Relaxed point defects in Se3BW (P-3m1)

Each is one defect in a periodic cell, named by the atoms that it adds and removes. Nearby atoms may have rearranged, and its site needn't be the most stable one. Unless it was free, the lattice is the bulk crystal's, which may come from another functional.

One interstitial W atom (B36Se108W37, charge -2), loosely relaxed in r2SCAN+rVV10:
181
Lattice="9.8507 0 0 4.9254 8.531 0 0 0 40.5122" pbc="T T T"
Se 1.63 0.922 1.687
Se 4.914 0.923 1.685
Se 8.198 0.922 1.686
Se 3.272 3.766 1.685
Se 6.556 3.766 1.683
Se 9.84 3.767 1.685
Se 4.913 6.61 1.687
Se 8.197 6.61 1.684
Se 11.481 6.61 1.683
B 1.633 2.82 2.594
B 4.916 2.82 2.592
B 8.199 2.82 2.593
B 3.273 5.663 2.594
B 6.558 5.663 2.593
B 9.841 5.664 2.593
B 4.915 8.506 2.595
B 8.199 8.506 2.594
B 11.483 8.507 2.593
B 1.641 2.827 4.269
B 4.925 2.827 4.267
B 8.209 2.827 4.268
B 3.282 5.671 4.269
B 6.567 5.671 4.269
B 9.85 5.671 4.268
B 4.925 8.514 4.271
B 8.208 8.514 4.269
B 11.492 8.514 4.268
Se 3.286 1.88 5.174
Se 6.569 1.88 5.174
Se 9.852 1.88 5.176
Se 4.926 4.724 5.174
Se 8.211 4.723 5.176
Se 11.493 4.723 5.176
Se 6.569 7.567 5.177
Se 9.852 7.568 5.175
Se 13.135 7.568 5.177
Se 1.632 0.874 8.377
Se 4.915 0.875 8.377
Se 8.197 0.876 8.375
Se 3.274 3.718 8.371
Se 6.559 3.717 8.373
Se 9.843 3.715 8.375
Se 4.915 6.564 8.376
Se 8.2 6.561 8.373
Se 11.483 6.56 8.373
W 3.267 1.822 10.039
W 6.555 1.818 10.04
W 9.833 1.814 10.039
W 4.911 4.659 10.031
W 8.197 4.659 10.035
W 11.482 4.66 10.036
W 6.556 7.503 10.038
W 9.837 7.499 10.035
W 13.115 7.507 10.039
Se 1.631 0.872 11.709
Se 4.912 0.867 11.703
Se 8.198 0.874 11.714
Se 3.276 3.723 11.706
Se 6.558 3.723 11.704
Se 9.843 3.712 11.71
Se 4.915 6.558 11.701
Se 8.203 6.555 11.707
Se 11.48 6.557 11.711
Se 3.332 1.873 14.684
Se 6.441 1.874 14.658
Se 6.575 7.346 14.805
Se 13.088 7.389 14.823
Se 8.232 4.546 14.87
Se 4.903 4.647 14.885
Se 11.426 4.562 14.877
Se 9.825 7.438 14.875
Se 9.82 1.606 14.969
W 1.938 0.744 16.379
W 7.846 0.817 16.391
W 4.906 0.903 16.459
W 6.546 3.631 16.512
W 9.827 3.552 16.549
W 3.262 3.65 16.513
W 8.184 6.459 16.518
W 11.484 6.485 16.521
W 4.918 6.529 16.554
W 9.825 1.034 17.852
Se 9.825 7.472 18.148
Se 3.296 1.772 18.192
Se 6.477 1.782 18.221
Se 8.207 4.543 18.196
Se 11.444 4.545 18.196
Se 4.902 4.602 18.185
Se 6.571 7.451 18.232
Se 13.104 7.481 18.23
Se 9.9 2.04 19.898
Se 1.685 1.052 22.331
Se 4.951 1.062 22.298
Se 8.223 1.055 22.322
Se 3.305 3.908 22.295
Se 6.601 3.905 22.294
Se 9.879 3.934 22.34
Se 11.523 6.749 22.297
Se 4.952 6.758 22.303
Se 8.231 6.75 22.299
W 3.307 2.012 23.98
W 6.587 2.007 23.977
W 9.871 2.002 23.98
W 4.95 4.845 23.966
W 8.224 4.859 23.983
W 11.523 4.859 23.985
W 6.596 7.692 23.985
W 9.872 7.686 23.969
W 13.149 7.693 23.982
Se 4.951 1.057 25.64
Se 8.231 1.064 25.648
Se 3.318 3.91 25.643
Se 6.59 3.904 25.642
Se 9.878 3.909 25.646
Se 4.952 6.745 25.639
Se 8.238 6.753 25.648
Se 11.517 6.755 25.648
Se 1.672 1.066 25.65
Se 3.291 1.97 28.781
Se 6.581 1.966 28.775
Se 9.864 1.974 28.785
Se 4.941 4.817 28.791
Se 8.216 4.813 28.781
Se 11.509 4.81 28.778
Se 6.584 7.659 28.78
Se 9.863 7.661 28.787
Se 13.141 7.66 28.782
W 9.868 3.879 30.45
W 1.66 1.019 30.452
W 4.944 1.038 30.452
W 8.219 1.025 30.451
W 3.296 3.865 30.452
W 6.589 3.852 30.452
W 4.944 6.729 30.451
W 8.221 6.709 30.451
W 11.512 6.703 30.451
Se 3.289 1.969 32.118
Se 6.581 1.963 32.124
Se 9.862 1.974 32.114
Se 4.94 4.816 32.109
Se 8.217 4.812 32.117
Se 11.505 4.809 32.118
Se 6.585 7.657 32.119
Se 9.863 7.658 32.111
Se 13.141 7.657 32.116
Se 1.641 0.955 35.316
Se 4.924 0.955 35.318
Se 8.207 0.955 35.317
Se 3.282 3.799 35.317
Se 6.566 3.799 35.318
Se 9.849 3.798 35.316
Se 4.925 6.642 35.317
Se 8.208 6.642 35.318
Se 11.491 6.642 35.317
B 3.283 0.008 36.224
B 6.568 0.008 36.224
B 9.852 0.007 36.223
B 4.926 2.851 36.225
B 8.208 2.851 36.224
B 11.493 2.852 36.223
B 6.569 5.696 36.225
B 9.851 5.694 36.224
B 13.135 5.695 36.223
B 0.01 0.016 37.898
B 3.292 0.015 37.899
B 6.577 0.015 37.899
B 1.652 2.859 37.898
B 4.936 2.859 37.9
B 8.217 2.859 37.899
B 3.293 5.703 37.899
B 6.577 5.703 37.9
B 9.859 5.702 37.899
Se 3.294 1.913 38.808
Se 6.579 1.912 38.809
Se 9.862 1.912 38.804
Se 4.936 4.756 38.808
Se 8.22 4.755 38.808
Se 11.504 4.756 38.807
Se 6.578 7.601 38.808
Se 9.862 7.599 38.805
Se 13.146 7.599 38.806

One interstitial W atom (B36Se108W37, charge +1, atomic moments summing to 0.9 μB), loosely relaxed in r2SCAN+rVV10:
181
Lattice="9.8507 0 0 4.9254 8.531 0 0 0 40.5122" pbc="T T T"
Se 6.719 3.888 1.312
Se 1.781 1.042 1.367
Se 5.074 1.035 1.356
Se 8.347 1.035 1.364
Se 3.424 3.894 1.357
Se 9.99 3.891 1.357
Se 5.061 6.727 1.364
Se 8.354 6.724 1.355
Se 11.632 6.727 1.377
B 5.087 2.949 2.225
B 8.346 2.942 2.247
B 6.712 5.772 2.244
B 0.14 0.092 2.269
B 3.431 0.088 2.256
B 6.71 0.092 2.281
B 1.781 2.947 2.257
B 3.425 5.783 2.281
B 9.992 5.782 2.281
B 0.153 0.105 3.948
B 3.449 0.103 3.932
B 1.801 2.959 3.933
B 5.107 2.964 3.898
B 8.357 2.953 3.925
B 6.724 5.78 3.922
B 6.722 0.105 3.962
B 3.439 5.793 3.962
B 10.005 5.792 3.961
Se 3.481 2.027 4.773
Se 9.998 2.014 4.826
Se 5.092 4.841 4.849
Se 6.729 7.671 4.817
Se 6.725 2.012 4.85
Se 8.361 4.841 4.855
Se 11.65 4.842 4.874
Se 10.004 7.692 4.874
Se 13.294 7.691 4.877
Se 2.027 1.121 7.359
Se 8.044 0.829 8.992
Se 4.752 6.535 8.99
W 0.752 0.419 9.066
Se 4.734 0.844 9.071
Se 3.111 3.654 9.071
Se 6.428 3.698 9.094
Se 9.68 3.689 9.116
Se 8.047 6.514 9.119
Se 11.321 6.522 9.062
W 2.976 1.702 10.69
W 11.332 4.627 10.742
W 9.688 7.474 10.744
W 12.97 7.474 10.712
W 6.413 1.791 10.753
W 4.769 4.635 10.751
W 8.053 4.63 10.806
W 9.591 1.863 10.882
W 6.419 7.351 10.881
Se 4.703 0.872 12.365
Se 3.122 3.614 12.365
Se 6.378 3.671 12.43
Se 11.353 6.538 12.396
Se 1.43 0.813 12.466
Se 7.986 0.81 12.458
Se 9.731 3.775 12.509
Se 4.703 6.49 12.456
Se 8.146 6.516 12.508
Se 3.205 1.834 15.6
Se 6.489 1.834 15.604
Se 9.771 1.836 15.602
Se 4.847 4.678 15.602
Se 8.13 4.679 15.604
Se 11.417 4.679 15.603
Se 6.488 7.521 15.601
Se 9.775 7.523 15.602
Se 13.057 7.522 15.604
W 1.569 0.892 17.264
W 4.852 0.893 17.266
W 8.137 0.892 17.267
W 3.212 3.734 17.266
W 6.494 3.736 17.266
W 9.779 3.737 17.265
W 4.854 6.579 17.267
W 8.138 6.581 17.265
W 11.421 6.581 17.266
Se 3.205 1.835 18.931
Se 6.491 1.836 18.929
Se 9.775 1.837 18.93
Se 4.849 4.679 18.931
Se 8.133 4.681 18.93
Se 11.417 4.679 18.929
Se 6.491 7.524 18.93
Se 9.774 7.524 18.93
Se 13.059 7.523 18.931
Se 1.614 0.928 22.073
Se 4.897 0.93 22.072
Se 8.181 0.929 22.072
Se 3.256 3.772 22.073
Se 6.539 3.773 22.074
Se 9.822 3.772 22.073
Se 4.896 6.617 22.073
Se 8.18 6.616 22.074
Se 11.464 6.617 22.072
W 3.25 1.872 23.737
W 6.534 1.872 23.736
W 9.818 1.872 23.737
W 4.892 4.716 23.737
W 8.176 4.716 23.737
W 11.46 4.716 23.736
W 6.534 7.56 23.737
W 9.818 7.56 23.736
W 13.101 7.56 23.736
Se 1.615 0.929 25.401
Se 4.898 0.93 25.4
Se 8.182 0.93 25.399
Se 3.256 3.773 25.4
Se 6.54 3.774 25.399
Se 9.824 3.774 25.4
Se 4.897 6.618 25.399
Se 8.182 6.617 25.4
Se 11.465 6.617 25.398
Se 3.277 1.893 28.524
Se 6.561 1.893 28.526
Se 9.843 1.893 28.526
Se 4.918 4.738 28.525
Se 8.201 4.737 28.526
Se 11.485 4.736 28.525
Se 6.559 7.58 28.526
Se 9.843 7.58 28.525
Se 13.127 7.58 28.526
W 1.64 0.951 30.189
W 4.924 0.951 30.189
W 8.207 0.95 30.19
W 3.282 3.794 30.189
W 6.565 3.794 30.19
W 9.849 3.795 30.19
W 4.923 6.638 30.19
W 8.207 6.638 30.19
W 11.49 6.637 30.19
Se 3.278 1.894 31.851
Se 6.561 1.893 31.851
Se 9.844 1.894 31.85
Se 4.919 4.738 31.851
Se 8.202 4.737 31.851
Se 11.487 4.736 31.851
Se 6.56 7.582 31.851
Se 9.844 7.581 31.851
Se 13.127 7.581 31.851
Se 1.662 0.965 35.037
Se 4.946 0.966 35.037
Se 8.231 0.966 35.037
Se 3.306 3.807 35.038
Se 6.588 3.809 35.038
Se 9.872 3.808 35.037
Se 4.948 6.653 35.037
Se 8.23 6.653 35.037
Se 11.514 6.653 35.035
B 0.023 0.019 35.94
B 3.306 0.019 35.939
B 6.59 0.019 35.937
B 1.665 2.861 35.939
B 4.948 2.862 35.94
B 8.232 2.862 35.939
B 3.307 5.706 35.937
B 6.59 5.706 35.938
B 9.874 5.706 35.937
B 0.037 0.03 37.618
B 3.321 0.031 37.618
B 6.604 0.031 37.615
B 1.678 2.874 37.617
B 4.962 2.874 37.618
B 8.246 2.874 37.617
B 3.32 5.718 37.616
B 6.604 5.718 37.617
B 9.888 5.718 37.615
Se 3.321 1.928 38.52
Se 6.606 1.927 38.518
Se 9.89 1.928 38.52
Se 4.964 4.772 38.518
Se 8.249 4.773 38.517
Se 11.532 4.772 38.518
Se 6.607 7.615 38.52
Se 9.891 7.616 38.518
Se 13.173 7.615 38.519

One interstitial W atom (B36Se108W37, charge -1, atomic moments summing to 0.9 μB), loosely relaxed in r2SCAN+rVV10:
181
Lattice="9.8507 0 0 4.9254 8.531 0 0 0 40.5122" pbc="T T T"
Se 1.631 0.919 1.688
Se 4.915 0.919 1.685
Se 8.198 0.918 1.686
Se 3.273 3.763 1.686
Se 6.556 3.763 1.684
Se 9.84 3.763 1.685
Se 4.914 6.607 1.687
Se 8.198 6.607 1.684
Se 11.482 6.607 1.684
B 1.633 2.816 2.593
B 4.917 2.816 2.592
B 8.2 2.816 2.592
B 3.274 5.66 2.593
B 6.558 5.659 2.592
B 9.842 5.66 2.591
B 4.916 8.503 2.594
B 8.2 8.502 2.593
B 11.483 8.503 2.592
B 1.642 2.824 4.269
B 4.926 2.824 4.267
B 8.209 2.823 4.267
B 3.283 5.668 4.269
B 6.568 5.667 4.268
B 9.851 5.667 4.267
B 4.925 8.511 4.269
B 8.209 8.51 4.268
B 11.493 8.51 4.268
Se 3.286 1.876 5.173
Se 6.569 1.876 5.173
Se 9.853 1.877 5.175
Se 4.927 4.72 5.174
Se 8.212 4.72 5.174
Se 11.494 4.72 5.175
Se 6.569 7.564 5.175
Se 9.853 7.563 5.174
Se 13.137 7.564 5.176
Se 1.631 0.874 8.376
Se 4.914 0.875 8.375
Se 8.197 0.874 8.376
Se 3.274 3.718 8.372
Se 6.558 3.717 8.373
Se 9.841 3.714 8.375
Se 4.915 6.563 8.372
Se 8.199 6.561 8.37
Se 11.483 6.56 8.371
W 3.267 1.818 10.038
W 6.551 1.818 10.039
W 9.834 1.814 10.039
W 4.911 4.662 10.031
W 8.196 4.66 10.034
W 11.477 4.66 10.035
W 6.554 7.502 10.036
W 9.836 7.5 10.033
W 13.117 7.504 10.037
Se 1.63 0.871 11.706
Se 4.912 0.866 11.699
Se 8.198 0.873 11.708
Se 3.275 3.724 11.701
Se 6.557 3.724 11.7
Se 9.841 3.712 11.706
Se 4.915 6.557 11.699
Se 8.201 6.557 11.702
Se 11.479 6.557 11.705
Se 3.334 1.873 14.694
Se 6.449 1.872 14.682
Se 6.569 7.348 14.803
Se 13.085 7.379 14.812
Se 9.821 1.621 14.94
Se 4.905 4.644 14.885
Se 8.234 4.551 14.874
Se 11.424 4.562 14.878
Se 9.82 7.435 14.869
W 1.914 0.744 16.373
W 7.881 0.79 16.383
W 4.905 0.886 16.456
W 9.824 3.547 16.549
W 6.554 3.644 16.515
W 3.261 3.657 16.514
W 8.182 6.464 16.519
W 11.478 6.491 16.521
W 4.91 6.528 16.551
W 9.831 1.03 17.91
Se 3.295 1.769 18.182
Se 6.489 1.774 18.202
Se 8.207 4.549 18.199
Se 4.904 4.603 18.188
Se 11.442 4.554 18.193
Se 6.554 7.458 18.235
Se 9.822 7.471 18.154
Se 13.104 7.474 18.235
Se 9.922 2.09 19.916
Se 1.683 1.052 22.341
Se 4.952 1.064 22.302
Se 8.223 1.054 22.331
Se 3.305 3.909 22.301
Se 6.599 3.907 22.303
Se 11.522 6.749 22.304
Se 4.952 6.757 22.306
Se 8.231 6.751 22.307
Se 9.875 3.94 22.355
W 3.31 2.01 23.984
W 6.583 2.007 23.982
W 9.871 2.007 23.986
W 4.948 4.849 23.972
W 8.222 4.861 23.994
W 11.522 4.858 23.993
W 6.594 7.689 23.991
W 9.871 7.691 23.974
W 13.152 7.688 23.986
Se 4.952 1.058 25.643
Se 8.233 1.062 25.649
Se 3.319 3.909 25.646
Se 6.587 3.904 25.646
Se 4.951 6.744 25.645
Se 1.671 1.066 25.651
Se 9.877 3.911 25.654
Se 8.238 6.756 25.653
Se 11.517 6.756 25.65
Se 3.297 1.969 28.778
Se 6.579 1.968 28.777
Se 9.865 1.969 28.778
Se 4.939 4.812 28.78
Se 8.22 4.812 28.779
Se 11.506 4.812 28.776
Se 6.58 7.656 28.778
Se 9.864 7.658 28.779
Se 13.148 7.656 28.778
W 1.66 1.025 30.445
W 4.942 1.025 30.445
W 8.226 1.025 30.444
W 3.3 3.869 30.445
W 6.584 3.867 30.445
W 9.869 3.868 30.443
W 4.944 6.712 30.445
W 8.226 6.712 30.445
W 11.51 6.711 30.444
Se 3.297 1.968 32.108
Se 6.579 1.965 32.108
Se 9.863 1.969 32.107
Se 4.938 4.811 32.108
Se 8.223 4.81 32.107
Se 11.503 4.81 32.109
Se 6.58 7.655 32.109
Se 9.865 7.655 32.107
Se 13.147 7.655 32.107
Se 1.641 0.959 35.318
Se 4.923 0.96 35.319
Se 8.206 0.959 35.318
Se 3.281 3.803 35.319
Se 6.565 3.803 35.319
Se 9.849 3.801 35.317
Se 4.923 6.645 35.319
Se 8.207 6.646 35.319
Se 11.49 6.645 35.319
B 3.284 0.012 36.226
B 6.567 0.011 36.225
B 9.851 0.011 36.224
B 4.925 2.856 36.227
B 8.208 2.855 36.225
B 11.493 2.855 36.225
B 6.567 5.699 36.227
B 9.85 5.697 36.225
B 13.134 5.699 36.226
B 3.293 0.02 37.901
B 6.576 0.019 37.901
B 9.86 0.019 37.9
B 4.935 2.863 37.903
B 8.217 2.863 37.901
B 11.502 2.863 37.901
B 6.576 5.706 37.902
B 9.859 5.705 37.901
B 13.143 5.706 37.902
Se 3.294 1.916 38.809
Se 6.578 1.915 38.809
Se 9.862 1.916 38.806
Se 4.936 4.76 38.81
Se 8.219 4.759 38.809
Se 11.503 4.759 38.808
Se 6.578 7.604 38.808
Se 9.861 7.602 38.806
Se 13.146 7.603 38.807

One interstitial B atom (B37Se108W36, charge +1), loosely relaxed in r2SCAN+rVV10:
181
Lattice="9.8507 0 0 4.9254 8.531 0 0 0 40.5122" pbc="T T T"
Se 1.637 0.94 1.791
Se 4.92 0.94 1.794
Se 8.203 0.939 1.791
Se 3.28 3.783 1.794
Se 6.561 3.782 1.794
Se 9.845 3.784 1.793
Se 4.92 6.629 1.789
Se 8.203 6.628 1.793
Se 11.488 6.627 1.793
B 1.639 2.836 2.704
B 4.922 2.835 2.707
B 8.205 2.836 2.703
B 3.282 5.681 2.702
B 6.562 5.681 2.701
B 9.847 5.681 2.702
B 4.922 8.525 2.702
B 8.205 8.525 2.704
B 11.489 8.524 2.704
B 0.005 0.002 4.382
B 3.288 0.001 4.384
B 6.572 0 4.384
B 1.647 2.845 4.383
B 4.931 2.842 4.388
B 8.214 2.845 4.382
B 3.291 5.689 4.381
B 6.57 5.689 4.381
B 9.856 5.689 4.382
Se 3.288 1.897 5.299
Se 6.576 1.895 5.299
Se 9.857 1.9 5.295
Se 4.933 4.739 5.295
Se 8.213 4.743 5.29
Se 11.501 4.744 5.292
Se 6.572 7.585 5.296
Se 9.857 7.585 5.296
Se 13.143 7.585 5.295
Se 9.854 3.966 8.562
Se 4.937 6.481 8.642
Se 4.928 0.933 8.695
Se 8.277 0.943 8.74
Se 1.584 0.951 8.735
Se 3.258 3.75 8.71
Se 6.603 3.749 8.701
Se 8.212 6.649 8.668
Se 11.491 6.644 8.656
B 9.816 0.327 10.307
W 3.272 1.858 10.363
W 6.573 1.865 10.359
W 9.851 2.31 10.364
W 4.924 4.661 10.366
W 8.246 4.771 10.363
W 11.446 4.772 10.364
W 6.552 7.449 10.358
W 13.132 7.417 10.356
W 9.861 7.577 10.364
Se 1.585 0.946 11.991
Se 4.929 0.938 12.033
Se 8.278 0.937 11.977
Se 3.256 3.75 12.022
Se 6.604 3.749 12.028
Se 4.935 6.488 12.081
Se 11.496 6.648 12.068
Se 8.211 6.65 12.057
Se 9.852 3.958 12.163
Se 3.277 1.889 15.291
Se 6.566 1.888 15.293
Se 9.846 1.894 15.293
Se 4.922 4.729 15.298
Se 8.202 4.737 15.299
Se 11.493 4.737 15.3
Se 6.561 7.579 15.293
Se 9.847 7.577 15.294
Se 13.132 7.579 15.295
W 1.642 0.948 16.96
W 4.927 0.947 16.958
W 8.212 0.949 16.96
W 3.285 3.788 16.962
W 6.569 3.789 16.962
W 9.853 3.793 16.96
W 4.928 6.634 16.96
W 8.209 6.637 16.96
W 11.496 6.637 16.961
Se 3.28 1.889 18.627
Se 6.564 1.889 18.626
Se 9.847 1.893 18.628
Se 4.923 4.735 18.627
Se 8.206 4.736 18.628
Se 11.489 4.737 18.629
Se 6.562 7.58 18.628
Se 9.848 7.578 18.627
Se 13.133 7.579 18.627
Se 1.645 0.949 21.885
Se 4.927 0.95 21.887
Se 8.211 0.95 21.885
Se 3.287 3.791 21.887
Se 6.569 3.792 21.888
Se 9.853 3.793 21.886
Se 4.928 6.636 21.885
Se 8.211 6.635 21.886
Se 11.496 6.636 21.886
W 3.28 1.891 23.554
W 6.564 1.891 23.554
W 9.848 1.892 23.552
W 4.922 4.736 23.553
W 8.206 4.735 23.553
W 11.49 4.735 23.552
W 6.565 7.58 23.552
W 9.849 7.58 23.552
W 13.132 7.58 23.552
Se 1.644 0.949 25.219
Se 4.928 0.949 25.219
Se 8.213 0.949 25.218
Se 3.287 3.792 25.219
Se 6.57 3.792 25.218
Se 9.855 3.792 25.218
Se 4.929 6.637 25.218
Se 8.212 6.637 25.217
Se 11.497 6.636 25.217
Se 3.282 1.895 28.478
Se 6.565 1.895 28.478
Se 9.849 1.894 28.479
Se 4.924 4.738 28.478
Se 8.208 4.739 28.478
Se 11.489 4.739 28.479
Se 6.565 7.581 28.479
Se 9.849 7.58 28.478
Se 13.132 7.582 28.479
W 1.646 0.951 30.145
W 4.929 0.951 30.144
W 8.212 0.951 30.145
W 3.287 3.795 30.144
W 6.571 3.795 30.144
W 9.854 3.795 30.145
W 4.929 6.638 30.145
W 8.213 6.638 30.146
W 11.496 6.638 30.146
Se 3.283 1.895 31.809
Se 6.565 1.894 31.809
Se 9.849 1.894 31.81
Se 4.924 4.738 31.809
Se 8.206 4.737 31.81
Se 11.491 4.737 31.81
Se 6.565 7.581 31.81
Se 9.849 7.582 31.809
Se 13.132 7.581 31.811
Se 1.634 0.94 35.195
Se 4.918 0.942 35.196
Se 8.202 0.94 35.196
Se 3.276 3.785 35.196
Se 6.559 3.785 35.196
Se 9.843 3.784 35.195
Se 4.917 6.628 35.196
Se 8.201 6.628 35.195
Se 11.484 6.628 35.196
B 4.919 2.838 36.106
B 8.203 2.837 36.106
B 11.486 2.838 36.105
B 6.561 5.681 36.106
B 9.844 5.681 36.105
B 13.128 5.682 36.106
B 8.203 8.525 36.105
B 11.486 8.525 36.106
B 14.77 8.525 36.106
B 0.003 0.002 37.786
B 3.286 0.002 37.785
B 6.57 0.002 37.786
B 1.644 2.845 37.785
B 4.928 2.846 37.785
B 8.212 2.845 37.785
B 3.286 5.69 37.786
B 6.57 5.689 37.786
B 9.853 5.689 37.785
Se 3.288 1.899 38.696
Se 6.571 1.899 38.697
Se 9.855 1.898 38.697
Se 4.929 4.743 38.697
Se 8.214 4.742 38.697
Se 11.496 4.742 38.696
Se 6.571 7.587 38.697
Se 9.855 7.585 38.696
Se 13.139 7.587 38.698

One interstitial B atom (B37Se108W36, charge -1), loosely relaxed in r2SCAN+rVV10:
181
Lattice="9.8507 0 0 4.9254 8.531 0 0 0 40.5122" pbc="T T T"
Se 3.242 4.306 0.856
Se 8.232 6.522 1.943
Se 4.995 6.634 1.91
Se 11.46 6.657 1.917
Se 1.678 0.859 1.982
Se 4.916 0.877 1.975
Se 8.226 0.887 1.969
Se 6.527 3.684 1.993
Se 9.94 3.672 1.995
B 3.315 3.243 2.455
B 3.309 5.59 2.556
B 6.583 5.589 2.836
B 9.885 5.588 2.836
B 8.233 2.777 2.883
B 8.23 8.414 2.866
B 4.974 8.471 2.866
B 11.487 8.486 2.87
B 1.792 2.685 2.969
B 4.84 2.736 2.967
B 3.31 5.454 4.299
B 6.591 5.589 4.516
B 9.891 5.587 4.516
B 4.949 8.432 4.538
B 11.521 8.446 4.539
B 1.644 2.667 4.629
B 4.991 2.68 4.626
B 8.241 2.74 4.567
B 8.241 8.418 4.553
Se 13.161 7.383 5.304
Se 4.935 4.641 5.39
Se 11.548 4.624 5.389
Se 8.243 4.653 5.439
Se 6.59 7.473 5.448
Se 9.894 7.472 5.448
Se 3.323 1.747 5.535
Se 6.638 1.772 5.528
Se 9.843 1.764 5.527
Se 3.313 3.744 8.749
Se 6.595 3.743 8.749
Se 9.882 3.744 8.748
Se 4.954 6.589 8.75
Se 8.236 6.591 8.749
Se 1.668 0.9 8.752
Se 4.955 0.898 8.751
Se 8.235 0.894 8.754
Se 11.523 6.589 8.751
W 3.306 1.842 10.422
W 6.589 1.842 10.423
W 9.872 1.843 10.423
W 4.949 4.688 10.422
W 8.234 4.689 10.419
W 11.517 4.688 10.422
W 6.589 7.531 10.424
W 9.875 7.531 10.423
W 13.157 7.529 10.427
Se 1.669 0.904 12.088
Se 4.954 0.902 12.088
Se 8.236 0.902 12.088
Se 3.313 3.746 12.086
Se 6.598 3.747 12.083
Se 9.88 3.747 12.084
Se 4.956 6.588 12.089
Se 8.237 6.589 12.086
Se 11.52 6.588 12.088
Se 3.296 1.88 15.3
Se 6.579 1.879 15.301
Se 9.864 1.882 15.3
Se 4.938 4.723 15.3
Se 8.221 4.724 15.298
Se 11.503 4.726 15.299
Se 6.579 7.568 15.299
Se 9.862 7.568 15.298
Se 13.147 7.568 15.299
W 1.658 0.938 16.972
W 4.943 0.938 16.972
W 8.227 0.938 16.972
W 3.3 3.782 16.971
W 6.586 3.782 16.972
W 9.868 3.783 16.972
W 4.942 6.626 16.971
W 8.226 6.626 16.971
W 11.509 6.626 16.971
Se 3.295 1.882 18.639
Se 6.578 1.881 18.64
Se 9.863 1.883 18.64
Se 4.937 4.724 18.639
Se 8.221 4.725 18.64
Se 11.504 4.727 18.64
Se 6.579 7.569 18.64
Se 9.861 7.568 18.64
Se 13.146 7.568 18.641
Se 1.639 0.952 21.861
Se 4.925 0.952 21.859
Se 8.209 0.952 21.86
Se 3.283 3.795 21.86
Se 6.565 3.796 21.86
Se 9.85 3.797 21.861
Se 4.924 6.639 21.86
Se 8.208 6.639 21.859
Se 11.491 6.639 21.859
W 3.278 1.895 23.529
W 6.562 1.895 23.529
W 9.845 1.896 23.53
W 4.92 4.739 23.53
W 8.202 4.739 23.529
W 11.487 4.739 23.529
W 6.561 7.582 23.53
W 9.845 7.582 23.529
W 13.129 7.582 23.529
Se 1.64 0.953 25.202
Se 4.924 0.954 25.2
Se 8.209 0.953 25.202
Se 3.283 3.795 25.201
Se 6.564 3.795 25.201
Se 9.849 3.797 25.201
Se 4.923 6.64 25.203
Se 8.207 6.64 25.201
Se 11.491 6.64 25.201
Se 3.264 1.918 28.428
Se 6.548 1.917 28.427
Se 9.83 1.916 28.426
Se 4.906 4.76 28.428
Se 8.19 4.761 28.427
Se 11.474 4.76 28.427
Se 6.547 7.605 28.426
Se 9.831 7.605 28.426
Se 13.115 7.603 28.424
W 1.627 0.975 30.094
W 4.911 0.975 30.094
W 8.194 0.974 30.093
W 3.27 3.819 30.096
W 6.553 3.819 30.095
W 9.837 3.817 30.094
W 4.911 6.663 30.094
W 8.195 6.663 30.094
W 11.478 6.663 30.094
Se 3.264 1.917 31.766
Se 6.548 1.917 31.767
Se 9.83 1.917 31.766
Se 4.906 4.762 31.767
Se 8.191 4.762 31.765
Se 11.473 4.761 31.766
Se 6.547 7.606 31.764
Se 9.831 7.605 31.764
Se 13.114 7.606 31.764
Se 1.593 1.017 35.096
Se 4.883 1.017 35.098
Se 8.161 1.019 35.109
Se 3.235 3.859 35.1
Se 6.523 3.861 35.096
Se 9.799 3.859 35.093
Se 4.878 6.713 35.088
Se 8.161 6.719 35.056
Se 11.445 6.712 35.091
B 3.24 0.072 36.004
B 6.523 0.071 36.021
B 9.806 0.072 36.019
B 4.883 2.914 36.009
B 8.163 2.917 36.02
B 11.443 2.913 36.008
B 6.532 5.77 35.981
B 9.792 5.77 35.98
B 13.089 5.763 36.001
B 3.249 0.086 37.684
B 6.533 0.082 37.702
B 9.817 0.082 37.7
B 4.898 2.928 37.687
B 8.175 2.927 37.7
B 11.452 2.928 37.686
B 6.547 5.78 37.655
B 9.8 5.78 37.654
B 13.101 5.774 37.676
Se 3.251 1.986 38.597
Se 6.534 1.981 38.615
Se 9.82 1.981 38.614
Se 4.92 4.838 38.557
Se 8.176 4.834 38.591
Se 11.433 4.841 38.551
Se 6.541 7.666 38.599
Se 9.813 7.665 38.599
Se 13.103 7.66 38.614
